Relaxed crystal structures

NiCrO4 (Cmcm), relaxed in HSE06:
{"group": "Cmcm", "cell": {"a": 5.437, "b": 8.274, "c": 6.241}, "sites": [["Ni", "4a", 0, 0, 0], ["Cr", "4c", 0, 0.3552, 0.25], ["O", "8f", 0, 0.2427, 0.0437], ["O", "8g", 0.2536, 0.4703, 0.25]]}

NiReO4 (P21/c), relaxed in r2SCAN+U:
{"group": "P2_1/c", "cell": {"a": 6.024, "b": 4.579, "c": 5.552, "beta": 123.45}, "sites": [["Ni", "2a", 0, 0, 0], ["Re", "2b", 0.5, 0, 0], ["O", "4e", 0.1802, 0.3062, 0.3102], ["O", "4e", 0.6414, 0.274, 0.3184]]}

NiTeO4 (P21212), relaxed in r2SCAN+U:
{"group": "P2_12_12", "cell": {"a": 5.045, "b": 4.509, "c": 5.678}, "sites": [["Ni", "2a", 0, 0, 0.917], ["Te", "2b", 0, 0.5, 0.3841], ["O", "4c", 0.1686, 0.2724, 0.1524], ["O", "4c", 0.3296, 0.75, 0.3729]]}

CuNi2O3 (C2/c), relaxed in r2SCAN+U:
{"group": "C2/c", "cell": {"a": 5.023, "b": 3.015, "c": 14.825, "beta": 93.34}, "sites": [["Cu", "4a", 0, 0, 0], ["Ni", "8f", 0.6501, 0.854, 0.1682], ["O", "8f", 0.2957, 0.8339, 0.0888], ["O", "4e", 0, 0.8563, 0.25]]}

CuNi2O3 (C2), relaxed in r2SCAN+U:
{"group": "C2", "cell": {"a": 5.024, "b": 3.019, "c": 14.852, "beta": 94.03}, "sites": [["Cu", "4c", 0.291, 0.834, 0.0869], ["Ni", "4c", 0.9436, 0.6683, 0.2557], ["Ni", "4c", 0.648, 0.6691, 0.4186], ["O", "2a", 0, 0.0284, 0], ["O", "4c", 0.5858, 0.6488, 0.1766], ["O", "4c", 0.2962, 0.6698, 0.3372], ["O", "2b", 0, 0.6693, 0.5]]}

CuNiO2 (C2), relaxed in r2SCAN+U:
{"group": "C2", "cell": {"a": 4.965, "b": 3.064, "c": 10.331, "beta": 104.93}, "sites": [["Cu", "4c", 0.3428, 0.799, 0.1288], ["Ni", "4c", 0.098, 0.6406, 0.379], ["O", "2a", 0, -0.0069, 0], ["O", "4c", 0.6932, 0.6184, 0.2616], ["O", "2b", 0, 0.1432, 0.5]]}
